Relaxed structures from a DFT study of the reaction Al(CH3)3(g) → Al(CH3)2* + CH3* (dissociative adsorption; Al(CH3)2 goes to the N atom and CH3 to the In atom) at two bonded surface atoms (bare In and bare N) on clean InN(10-10)

They can include metastable forms and reference structures, such as a clean host or a free molecule. Learned potentials proposed many of the starting structures, and made any amorphous part.

A slab (H16In48N48), relaxed in r2SCAN+rVV10 with the first 48 atoms held:
112
Lattice="14.1508 0 0 0 11.4112 0 0 0 27.5" pbc="T T F"
H 0 5.147 6
H 3.538 5.147 6
H 7.075 5.147 6
H 10.613 5.147 6
H 0 10.852 6
H 3.538 10.852 6
H 7.075 10.852 6
H 10.613 10.852 6
H 0 2.487 6.701
H 3.538 2.487 6.701
H 7.075 2.487 6.701
H 10.613 2.487 6.701
H 0 8.193 6.701
H 3.538 8.193 6.701
H 7.075 8.193 6.701
H 10.613 8.193 6.701
In 0 0 7.658
In 3.538 0 7.658
In 7.075 0 7.658
In 10.613 0 7.658
N 0 2.165 7.658
N 3.538 2.165 7.658
N 7.075 2.165 7.658
N 10.613 2.165 7.658
In 0 5.706 7.658
In 3.538 5.706 7.658
In 7.075 5.706 7.658
In 10.613 5.706 7.658
N 0 7.87 7.658
N 3.538 7.87 7.658
N 7.075 7.87 7.658
N 10.613 7.87 7.658
In 1.769 2.853 8.68
In 5.307 2.853 8.68
In 8.844 2.853 8.68
In 12.382 2.853 8.68
N 1.769 5.018 8.68
N 5.307 5.018 8.68
N 8.844 5.018 8.68
N 12.382 5.018 8.68
In 1.769 8.558 8.68
In 5.307 8.558 8.68
In 8.844 8.558 8.68
In 12.382 8.558 8.68
N 1.769 10.723 8.68
N 5.307 10.723 8.68
N 8.844 10.723 8.68
N 12.382 10.723 8.68
N 1.769 2.13 10.703
N 5.307 2.13 10.703
N 8.844 2.13 10.703
N 12.382 2.13 10.703
In 1.769 5.656 10.737
In 5.306 5.656 10.737
In 8.844 5.656 10.737
In 12.382 5.656 10.737
N 1.769 7.836 10.703
N 5.307 7.835 10.703
N 8.844 7.835 10.703
N 12.382 7.835 10.703
In 1.769 11.361 10.737
In 5.307 11.361 10.737
In 8.844 11.361 10.737
In 12.382 11.361 10.737
In 0 2.846 11.697
In 3.538 2.846 11.697
In 7.075 2.845 11.697
In 10.613 2.845 11.697
In 0 8.551 11.697
In 3.538 8.551 11.697
In 7.076 8.551 11.697
In 10.613 8.551 11.697
N 0 4.999 11.767
N 3.538 4.999 11.767
N 7.075 4.999 11.766
N 10.613 4.999 11.766
N 0 10.704 11.766
N 3.538 10.705 11.766
N 7.075 10.704 11.766
N 10.613 10.704 11.766
N 0 2.115 13.78
N 3.538 2.115 13.78
N 7.075 2.115 13.78
N 10.613 2.115 13.78
N 0 7.82 13.78
N 3.537 7.821 13.78
N 7.075 7.82 13.78
N 10.613 7.82 13.78
In 0 5.666 13.883
In 3.538 5.666 13.883
In 7.076 5.666 13.882
In 10.613 5.666 13.882
In 0 11.372 13.882
In 3.538 11.372 13.882
In 7.075 11.371 13.882
In 10.613 11.371 13.882
In 1.769 2.999 14.547
In 5.307 3 14.547
In 8.844 2.999 14.547
In 12.382 3 14.547
In 1.769 8.706 14.547
In 5.306 8.705 14.547
In 8.844 8.706 14.547
In 12.382 8.705 14.547
N 1.769 5.019 14.823
N 5.307 5.02 14.824
N 8.844 5.019 14.825
N 12.381 5.02 14.824
N 1.769 10.726 14.824
N 5.307 10.725 14.824
N 8.844 10.725 14.824
N 12.382 10.725 14.823

A slab (AlC3H25In48N48), relaxed in r2SCAN+rVV10 with the first 48 atoms held:
125
Lattice="14.1508 0 0 0 11.4112 0 0 0 27.5" pbc="T T F"
H 0 5.147 6
H 3.538 5.147 6
H 7.075 5.147 6
H 10.613 5.147 6
H 0 10.852 6
H 3.538 10.852 6
H 7.075 10.852 6
H 10.613 10.852 6
H 0 2.487 6.701
H 3.538 2.487 6.701
H 7.075 2.487 6.701
H 10.613 2.487 6.701
H 0 8.193 6.701
H 3.538 8.193 6.701
H 7.075 8.193 6.701
H 10.613 8.193 6.701
In 0 0 7.658
In 3.538 0 7.658
In 7.075 0 7.658
In 10.613 0 7.658
N 0 2.165 7.658
N 3.538 2.165 7.658
N 7.075 2.165 7.658
N 10.613 2.165 7.658
In 0 5.706 7.658
In 3.538 5.706 7.658
In 7.075 5.706 7.658
In 10.613 5.706 7.658
N 0 7.87 7.658
N 3.538 7.87 7.658
N 7.075 7.87 7.658
N 10.613 7.87 7.658
In 1.769 2.853 8.68
In 5.307 2.853 8.68
In 8.844 2.853 8.68
In 12.382 2.853 8.68
N 1.769 5.018 8.68
N 5.307 5.018 8.68
N 8.844 5.018 8.68
N 12.382 5.018 8.68
In 1.769 8.558 8.68
In 5.307 8.558 8.68
In 8.844 8.558 8.68
In 12.382 8.558 8.68
N 1.769 10.723 8.68
N 5.307 10.723 8.68
N 8.844 10.723 8.68
N 12.382 10.723 8.68
N 1.772 2.133 10.708
N 5.307 2.13 10.701
N 8.841 2.133 10.708
N 12.382 2.125 10.702
In 1.767 5.656 10.733
In 5.307 5.67 10.723
In 8.846 5.656 10.733
In 12.382 5.66 10.736
N 1.772 7.835 10.703
N 5.307 7.845 10.7
N 8.841 7.835 10.703
N 12.382 7.839 10.712
In 1.766 11.362 10.737
In 5.307 11.364 10.734
In 8.847 11.362 10.737
In 12.382 11.354 10.739
In 3.545 2.83 11.706
In 7.068 2.83 11.707
In 10.615 2.844 11.696
In 14.149 2.844 11.697
N 3.548 4.984 11.749
In 0.007 8.544 11.713
In 10.606 8.544 11.713
In 3.539 8.572 11.696
In 7.074 8.572 11.697
N 0 4.998 11.765
N 7.065 4.985 11.75
N 10.613 4.999 11.765
N 0.001 10.697 11.764
N 3.538 10.725 11.769
N 7.075 10.725 11.769
N 10.612 10.697 11.764
N 3.54 7.834 13.748
N 7.073 7.834 13.75
N 3.568 2.124 13.807
N 7.045 2.124 13.808
N 10.617 2.096 13.775
N 14.147 2.096 13.775
In 3.496 5.694 13.813
In 7.117 5.693 13.815
N 0.016 7.816 13.803
N 10.598 7.817 13.803
In 10.617 5.66 13.884
In 14.147 5.66 13.884
In 0.003 11.349 13.882
In 10.61 11.349 13.882
In 3.554 11.36 13.897
In 7.059 11.36 13.897
In 1.764 2.969 14.54
In 8.849 2.969 14.54
In 12.382 2.982 14.547
In 5.306 2.997 14.633
In 1.792 8.689 14.603
In 5.306 8.66 14.609
In 8.822 8.69 14.602
In 12.382 8.687 14.56
N 1.776 4.989 14.788
N 8.838 4.989 14.788
N 12.382 5.003 14.823
N 5.306 5.085 14.793
N 1.775 10.722 14.822
N 5.306 10.693 14.842
N 8.838 10.723 14.822
N 12.382 10.709 14.819
H 2.77 6.523 16.531
H 7.842 6.497 16.549
Al 5.302 5.704 16.624
H 3.829 7.949 16.736
H 6.793 7.931 16.74
C 3.7 6.883 16.989
C 6.912 6.866 17.001
H 6.174 3.332 17.155
H 4.386 3.35 17.154
C 5.285 3.896 17.496
H 3.536 6.889 18.075
H 7.07 6.877 18.087
H 5.284 3.777 18.585
